Relaxed surfaces of Tb6CrTe2 (P-62m)

Miller indices refer to the conventional cell with roughly a = 8.3 Å, c = 4.2 Å. A slab's termination, or an adsorbate's site, needn't be the most stable one. Unless it was free, the lattice is the bulk crystal's, which may come from another functional.

A (10-10) slab (2 Cr, 12 Tb and 4 Te atoms, net moment 2.2 μB), relaxed in r2SCAN:
18
Lattice="4.1178 0 0 0 8.393 0 0 0 28.5038" pbc="T T F"
Tb 0 2.379 7.902
Te 2.059 0.006 8.346
Tb 2.059 5.25 8.697
Cr 0 4.247 10.471
Tb 2.059 2.206 10.691
Tb 0 7.575 10.666
Tb 2.059 5.206 12.356
Te 2.059 0.003 13.054
Tb 0 2.506 13.569
Tb 0 6.703 14.934
Te 2.059 4.199 15.45
Tb 2.059 1.009 16.148
Tb 0 3.378 17.838
Tb 2.059 6.402 17.813
Cr 0 0.051 18.033
Tb 2.059 1.053 19.807
Te 2.059 4.203 20.157
Tb 0 6.576 20.602

A (11-20) slab (3 Cr, 18 Tb and 6 Te atoms, net moment 4 μB), relaxed in r2SCAN with the first 9 atoms held:
27
Lattice="4.1178 0 0 0 14.5371 0 0 0 26.8373" pbc="T T F"
Tb 2.059 5.499 11.886
Tb 2.059 9.038 11.886
Te 2.059 2.423 12.908
Cr 0 7.269 12.908
Te 2.059 12.114 12.908
Tb 0 0 13.724
Tb 0 4.341 14.598
Tb 0 10.196 14.598
Tb 2.059 7.269 14.951
Tb 2.059 1.827 7.687
Tb 2.059 12.71 7.687
Cr 0 0 8.807
Te 2.059 4.876 8.779
Te 2.059 9.661 8.779
Tb 0 7.269 9.535
Tb 0 2.892 10.393
Tb 0 11.645 10.393
Tb 2.059 0 10.722
Tb 2.059 1.757 16.105
Tb 2.059 12.78 16.105
Te 2.059 4.891 17.106
Te 2.059 9.646 17.106
Cr 0 0 17.217
Tb 0 7.269 17.698
Tb 0 2.929 18.615
Tb 0 11.609 18.615
Tb 2.059 0 19.249

A (21-30) slab (4 Cr, 24 Tb and 8 Te atoms, net moment 5.4 μB), relaxed in r2SCAN with the first 12 atoms held:
36
Lattice="4.1178 0 0 0 22.2057 0 0 0 27.1722" pbc="T T F"
Cr 0 1.586 11.775
Te 2.059 19.033 12.69
Tb 0 4.78 12.881
Tb 2.059 11.061 13.184
Te 2.059 14.275 13.606
Tb 2.059 1.972 13.781
Tb 2.059 7.586 13.853
Tb 0 16.809 13.95
Tb 0 21.236 13.988
Cr 0 9.517 14.522
Te 2.059 4.758 15.438
Tb 0 12.711 15.628
Tb 2.059 17.355 7.693
Te 2.059 20.487 8.244
Tb 2.059 13.799 8.372
Tb 0 0.695 8.657
Cr 0 15.788 9.154
Te 2.059 11.047 10.01
Tb 0 18.933 10.17
Tb 2.059 3.167 10.342
Te 2.059 6.387 10.92
Tb 2.059 16.19 11.02
Tb 0 8.86 11.188
Tb 0 13.299 11.236
Tb 2.059 21.846 11.177
Tb 2.059 19.02 15.946
Te 2.059 0.082 16.364
Tb 0 2.522 16.471
Tb 0 6.922 16.567
Tb 2.059 9.884 16.632
Tb 2.059 15.625 16.562
Cr 0 17.503 17.397
Te 2.059 12.768 18.065
Tb 0 20.644 18.204
Tb 0 14.901 19.234
Tb 2.059 17.895 19.376
